Relaxed structures: P63/mmc Ti3Al(0001) on Pm-3m MgPd(111)

4 cells of Ti3Al(0001) on 7 of MgPd(111), with [2-1-10] along [2-31]; the film is strained by +2.4% and +2.4% in the plane and −1.2% along its normal. The learned potential PET-MAD placed the film on the substrate, for up to three pairs of terminations. DFT then relaxed up to 6 Å on each side of the interface, with the rest of the substrate held and the rest of the film rigid, and the same atoms of each slab alone.

The interface (20 Al, 49 Mg, 49 Pd and 60 Ti atoms), relaxed in r2SCAN+rVV10:
178
Lattice="-2.2219 11.5452 0 -8.8875 -7.6968 0 0 0 35.84" pbc="T T F"
Mg -8.883 -5.128 6.582
Mg -6.661 -1.279 6.582
Mg -2.218 -1.28 6.582
Mg -8.883 2.569 6.582
Mg -4.44 2.569 6.582
Mg -6.661 6.417 6.582
Mg -2.218 6.417 6.582
Pd -8.885 -2.563 7.617
Pd -4.441 -2.563 7.617
Pd -6.663 1.285 7.617
Pd -2.219 1.285 7.617
Pd -8.885 5.133 7.617
Pd -4.441 5.133 7.617
Pd -2.219 8.982 7.617
Mg -8.884 -7.695 8.357
Mg -6.662 -3.847 8.357
Mg -8.884 0.002 8.357
Mg -4.44 0.002 8.357
Mg -6.662 3.85 8.357
Mg -2.218 3.85 8.357
Mg -4.44 7.699 8.357
Pd -8.885 -5.131 9.307
Pd -6.663 -1.282 9.307
Pd -2.219 -1.282 9.307
Pd -8.885 2.566 9.307
Pd -4.441 2.566 9.307
Pd -6.663 6.415 9.307
Pd -2.219 6.415 9.307
Mg -8.886 -2.566 10.236
Mg -4.442 -2.566 10.236
Mg -6.664 1.283 10.236
Mg -2.22 1.282 10.236
Mg -8.886 5.131 10.236
Mg -4.442 5.131 10.236
Mg -2.22 8.979 10.236
Pd -8.886 -7.697 11.109
Pd -6.665 -3.848 11.109
Pd -8.886 0 11.109
Pd -4.443 0 11.109
Pd -6.665 3.848 11.109
Pd -2.221 3.848 11.109
Pd -4.443 7.697 11.109
Mg -8.887 -5.131 12.005
Mg -6.666 -1.283 12.005
Mg -2.222 -1.283 12.005
Mg -8.887 2.566 12.005
Mg -4.444 2.566 12.005
Mg -6.666 6.414 12.005
Mg -2.222 6.414 12.005
Pd -8.887 -2.566 12.913
Pd -4.444 -2.566 12.913
Pd -6.666 1.283 12.913
Pd -2.222 1.283 12.913
Pd -8.887 5.131 12.913
Pd -4.444 5.131 12.913
Pd -2.222 8.98 12.913
Mg -8.871 -0.005 13.808
Mg -0.015 -0.006 13.805
Mg -6.668 3.867 13.808
Mg -6.669 -3.843 13.853
Mg -4.438 0.003 13.854
Mg -2.224 3.851 13.857
Mg -4.446 7.693 13.852
Pd -8.933 -5.146 14.745
Pd -8.89 2.571 14.718
Pd -4.445 2.619 14.741
Pd -2.181 6.396 14.742
Pd -6.655 -1.255 14.769
Pd -2.21 -1.297 14.768
Pd -6.691 6.413 14.772
Mg -8.829 -2.6 15.59
Mg -4.445 -2.562 15.572
Mg -6.615 1.332 15.573
Mg -2.292 1.26 15.59
Mg -8.955 5.161 15.573
Mg -4.439 5.208 15.591
Mg -2.213 8.919 15.575
Pd -8.77 0.093 16.471
Pd -6.806 3.91 16.479
Pd -2.21 11.408 16.47
Pd -6.635 -3.894 16.607
Pd -4.505 0 16.605
Pd -2.222 3.856 16.6
Pd -4.418 7.753 16.601
Mg -9.13 -5.504 17.469
Mg -8.901 2.568 17.498
Mg -4.647 2.974 17.465
Mg -1.773 6.4 17.463
Mg -6.77 -1.286 17.588
Mg -2.188 -1.184 17.584
Mg -6.601 6.349 17.587
Pd -4.453 -2.547 18.148
Pd -8.754 -3.106 18.234
Pd -6.598 1.344 18.22
Pd -2.769 1.441 18.234
Pd -8.956 5.172 18.221
Pd -4.037 5.54 18.238
Pd -2.232 8.894 18.224
Al -2.226 3.86 19.718
Ti -6.119 -2.949 20.109
Ti -3.948 -0.889 20.105
Ti -9.378 0.961 20.122
Ti -7.255 2.977 20.114
Ti -10.052 3.811 20.122
Ti -5.476 7.735 20.104
Ti -8.258 -4.881 20.177
Ti -4.554 1.925 20.176
Ti -2.737 6.848 20.178
Ti -8.898 -1.785 20.257
Al -6.672 0.006 20.279
Ti -1.558 0.924 20.268
Ti -5.111 4.751 20.262
Al -7.763 5.793 20.279
Al -3.345 9.65 20.276
Ti -9.501 -3.542 22.327
Ti -2.782 2.324 22.333
Ti -3.279 5.116 22.332
Al -8.851 -6.403 22.435
Ti -6.663 -4.457 22.419
Al -4.443 -2.549 22.361
Ti -7.189 -1.581 22.411
Ti -2.238 -0.664 22.41
Al -10.011 -0.591 22.433
Ti -4.987 0.321 22.416
Ti -7.763 1.287 22.417
Ti -10.577 2.255 22.417
Al -5.586 3.191 22.433
Ti -8.33 4.209 22.419
Ti -6.135 6.141 22.408
Ti -3.9 8.029 22.417
Ti -8.342 -4.829 24.683
Ti -6.075 -2.861 24.684
Ti -8.916 -1.88 24.684
Ti -3.898 -0.981 24.683
Al -6.668 0.015 24.684
Ti -9.453 0.943 24.683
Ti -1.631 0.988 24.684
Ti -4.473 1.968 24.684
Ti -7.186 2.912 24.684
Ti -10.027 3.892 24.684
Al -2.224 3.864 24.684
Ti -5.009 4.792 24.683
Al -7.779 5.788 24.684
Ti -2.742 6.76 24.684
Ti -5.584 7.741 24.684
Al -3.335 9.636 24.684
Al -8.889 -6.397 26.935
Al -4.445 -2.548 26.935
Al -10 -0.624 26.935
Al -5.556 3.224 26.935
Ti -6.648 -4.49 26.998
Ti -9.467 -3.517 27.002
Ti -7.213 -1.561 27.003
Ti -2.205 -0.642 26.998
Ti -5.024 0.331 27.002
Ti -7.759 1.282 26.998
Ti -10.578 2.255 27.002
Ti -2.769 2.288 27.003
Ti -8.324 4.212 27.003
Ti -3.316 5.131 26.998
Ti -6.135 6.104 27.002
Ti -3.88 8.06 27.003
Ti -8.377 -4.906 29.184
Ti -6.006 -2.851 29.182
Ti -8.969 -1.818 29.188
Ti -3.933 -1.058 29.184
Ti -9.488 0.866 29.184
Ti -1.562 0.997 29.182
Ti -4.526 2.03 29.188
Ti -7.117 2.922 29.182
Ti -10.08 3.954 29.188
Ti -5.044 4.715 29.184
Ti -2.673 6.77 29.182
Ti -5.636 7.803 29.188
Al -6.672 0.016 29.289
Al -2.228 3.865 29.289
Al -7.783 5.789 29.289
Al -3.339 9.637 29.289

The strained slab of P63/mmc Ti3Al(0001) alone (20 Al and 60 Ti atoms), relaxed in r2SCAN+rVV10:
80
Lattice="-2.2219 11.5452 0 -8.8875 -7.6968 0 0 0 22.4" pbc="T T F"
Al -6.669 0.017 6.597
Al -2.225 3.865 6.598
Al -7.779 5.789 6.597
Al -3.336 9.638 6.597
Ti -8.363 -4.878 6.74
Ti -6.016 -2.855 6.743
Ti -8.958 -1.834 6.742
Ti -3.92 -1.03 6.74
Ti -9.475 0.894 6.74
Ti -1.572 0.995 6.743
Ti -4.513 2.014 6.742
Ti -7.127 2.918 6.743
Ti -10.068 3.939 6.742
Ti -5.03 4.742 6.74
Ti -2.684 6.767 6.744
Ti -5.624 7.787 6.742
Ti -6.647 -4.49 8.877
Ti -9.471 -3.512 8.876
Ti -7.216 -1.563 8.875
Ti -2.203 -0.641 8.876
Ti -5.028 0.337 8.876
Ti -7.758 1.283 8.877
Ti -10.582 2.261 8.876
Ti -2.772 2.285 8.875
Ti -8.327 4.209 8.875
Ti -3.314 5.132 8.877
Ti -6.138 6.109 8.876
Ti -3.883 8.058 8.875
Al -8.889 -6.394 8.963
Al -4.445 -2.546 8.963
Al -10 -0.621 8.963
Al -5.556 3.227 8.963
Ti -8.343 -4.828 11.199
Ti -6.075 -2.86 11.199
Ti -8.917 -1.879 11.199
Ti -3.899 -0.98 11.199
Al -6.668 0.017 11.199
Ti -9.454 0.944 11.199
Ti -1.632 0.989 11.199
Ti -4.473 1.969 11.199
Ti -7.186 2.913 11.199
Ti -10.028 3.893 11.199
Al -2.224 3.865 11.199
Ti -5.01 4.793 11.199
Al -7.779 5.789 11.199
Ti -2.742 6.761 11.199
Ti -5.584 7.742 11.199
Al -3.335 9.638 11.199
Al -8.889 -6.396 13.451
Ti -6.649 -4.489 13.514
Ti -9.468 -3.516 13.517
Al -4.446 -2.547 13.451
Ti -7.213 -1.56 13.518
Al -10 -0.623 13.451
Ti -2.205 -0.641 13.514
Ti -5.024 0.332 13.517
Ti -7.76 1.283 13.514
Ti -10.579 2.256 13.517
Ti -2.77 2.289 13.518
Al -5.556 3.225 13.451
Ti -8.324 4.213 13.518
Ti -3.316 5.132 13.514
Ti -6.135 6.105 13.517
Ti -3.881 8.061 13.518
Ti -8.377 -4.905 15.7
Ti -6.006 -2.85 15.698
Ti -8.97 -1.817 15.704
Ti -3.933 -1.057 15.7
Ti -9.488 0.867 15.7
Ti -1.562 0.999 15.698
Ti -4.526 2.031 15.704
Ti -7.117 2.923 15.698
Ti -10.081 3.955 15.704
Ti -5.044 4.716 15.7
Ti -2.673 6.771 15.698
Ti -5.637 7.804 15.704
Al -6.673 0.017 15.804
Al -2.229 3.866 15.804
Al -7.784 5.79 15.804
Al -3.34 9.639 15.804

The interface (20 Al, 49 Mg, 49 Pd and 60 Ti atoms), relaxed in r2SCAN+rVV10:
178
Lattice="-2.2219 11.5452 0 -8.8875 -7.6968 0 0 0 35.84" pbc="T T F"
Pd -8.885 -2.562 6.613
Pd -4.441 -2.562 6.613
Pd -6.663 1.286 6.613
Pd -2.219 1.286 6.613
Pd -8.885 5.135 6.613
Pd -4.441 5.135 6.613
Pd -2.219 8.983 6.613
Mg -8.884 -7.695 7.237
Mg -6.662 -3.846 7.237
Mg -8.884 0.002 7.237
Mg -4.441 0.002 7.237
Mg -6.662 3.851 7.237
Mg -2.219 3.851 7.237
Mg -4.441 7.699 7.237
Pd -8.884 -5.129 8.131
Pd -6.662 -1.281 8.131
Pd -2.219 -1.281 8.131
Pd -8.884 2.568 8.131
Pd -4.441 2.568 8.131
Pd -6.662 6.416 8.131
Pd -2.219 6.416 8.131
Mg -8.886 -2.566 9.118
Mg -4.443 -2.566 9.118
Mg -6.665 1.283 9.118
Mg -2.221 1.283 9.118
Mg -8.886 5.131 9.118
Mg -4.443 5.131 9.118
Mg -2.221 8.98 9.118
Pd -8.887 -7.696 10.006
Pd -6.665 -3.848 10.006
Pd -8.887 0 10.006
Pd -4.443 0.001 10.006
Pd -6.665 3.849 10.006
Pd -2.221 3.849 10.006
Pd -4.443 7.697 10.006
Mg -8.887 -5.132 10.869
Mg -6.665 -1.283 10.869
Mg -2.222 -1.283 10.869
Mg -8.887 2.565 10.869
Mg -4.443 2.565 10.869
Mg -6.665 6.413 10.869
Mg -2.222 6.413 10.869
Pd -8.887 -2.566 11.784
Pd -4.444 -2.566 11.784
Pd -6.666 1.283 11.784
Pd -2.222 1.283 11.784
Pd -8.887 5.131 11.784
Pd -4.444 5.131 11.784
Pd -2.222 8.98 11.784
Mg -6.666 -3.848 12.691
Mg -8.887 0 12.691
Mg -4.444 0 12.691
Mg 0 0 12.691
Mg -6.666 3.848 12.691
Mg -2.222 3.848 12.691
Mg -4.444 7.697 12.691
Pd -8.888 -5.126 13.639
Pd -6.692 -1.277 13.599
Pd -2.213 -1.26 13.569
Pd -4.435 2.545 13.599
Pd -8.874 2.586 13.598
Pd -6.686 6.415 13.567
Pd -2.207 6.397 13.568
Mg -4.479 -2.552 14.532
Mg -4.436 5.095 14.532
Mg -2.192 9.008 14.532
Mg -6.666 1.288 14.562
Mg -8.89 -2.586 14.664
Mg -2.204 1.294 14.659
Mg -8.904 5.146 14.656
Pd -4.438 7.701 15.195
Pd -8.88 -0.018 15.302
Pd -4.432 0.021 15.301
Pd -6.688 3.86 15.302
Pd -6.619 -3.814 15.433
Pd -2.275 3.873 15.434
Pd -2.217 11.491 15.433
Mg -2.323 -1.467 16.212
Mg -6.451 6.434 16.21
Mg -2.335 6.59 16.211
Mg -8.887 -5.128 16.4
Mg -6.559 -1.182 16.367
Mg -8.857 2.432 16.364
Mg -4.581 2.616 16.37
Pd -6.678 1.297 17.814
Mg -4.439 7.706 17.816
Mg -6.41 -4.789 17.868
Mg -8.971 -0.211 17.883
Mg -4.231 0.043 17.884
Mg -0.944 0.25 17.868
Mg -6.806 4.034 17.882
Mg -1.53 4.546 17.869
Pd -7.885 -2.713 17.995
Pd -4.728 -2.673 17.978
Pd -2.582 2.223 17.992
Pd -9.518 4.347 17.996
Pd -4.208 4.957 17.968
Pd -2.173 9.285 17.98
Al -8.885 -5.122 19.863
Ti -7.111 -0.362 20.104
Ti -5.016 1.727 20.106
Ti -7.866 2.499 20.097
Ti -3.275 6.404 20.087
Ti -6.142 7.345 20.083
Ti -3.901 9.356 20.088
Ti -6.593 -3.113 20.185
Al -4.388 -1.325 20.209
Al -10.064 0.627 20.213
Ti -10.517 3.434 20.189
Ti -2.89 3.549 20.183
Al -5.534 4.568 20.209
Ti -9.297 -2.136 20.252
Ti -2.377 0.722 20.255
Ti -8.312 5.285 20.254
Ti -7.28 -4.804 22.315
Ti -0.521 1.026 22.318
Ti -1.076 3.802 22.315
Al -4.44 7.702 22.345
Ti -4.949 -2.864 22.401
Al -7.725 -1.896 22.42
Ti -2.754 -0.984 22.397
Ti -5.501 0.009 22.352
Ti -8.348 0.924 22.352
Al -3.372 1.962 22.419
Ti -6.135 2.935 22.354
Al -8.889 3.803 22.419
Ti -3.919 4.844 22.4
Ti -6.645 5.81 22.396
Ti -1.691 6.738 22.401
Ti -2.228 9.58 22.401
Al -8.884 -5.125 24.662
Ti -6.689 -3.173 24.662
Ti -9.402 -2.229 24.662
Al -4.441 -1.277 24.662
Ti -7.226 -0.349 24.661
Al -9.995 0.647 24.662
Ti -2.245 0.675 24.662
Ti -4.959 1.619 24.662
Ti -7.8 2.6 24.662
Ti -10.513 3.544 24.662
Ti -2.782 3.499 24.661
Al -5.551 4.496 24.662
Ti -8.337 5.423 24.661
Ti -3.356 6.448 24.662
Ti -6.069 7.392 24.662
Ti -3.893 9.272 24.661
Al -7.773 -1.917 26.913
Al -3.329 1.932 26.913
Al -8.884 3.856 26.913
Al -4.44 7.704 26.913
Ti -7.24 -4.81 26.98
Ti -4.986 -2.853 26.981
Ti -2.796 -0.962 26.98
Ti -5.532 -0.01 26.976
Ti -8.351 0.963 26.98
Ti -0.542 0.995 26.981
Ti -6.097 2.919 26.981
Ti -1.089 3.838 26.976
Ti -3.907 4.811 26.98
Ti -6.643 5.762 26.976
Ti -1.653 6.768 26.981
Ti -2.199 9.611 26.976
Ti -6.742 -3.111 29.166
Ti -9.333 -2.219 29.16
Ti -7.261 -0.426 29.162
Ti -2.298 0.737 29.166
Ti -4.889 1.629 29.16
Ti -7.853 2.662 29.166
Ti -2.817 3.422 29.162
Ti -10.444 3.553 29.16
Ti -8.371 5.346 29.162
Ti -3.409 6.51 29.166
Ti -6 7.402 29.16
Ti -3.928 9.195 29.162
Al -8.889 -5.125 29.267
Al -4.445 -1.276 29.267
Al -10 0.648 29.267
Al -5.556 4.496 29.267
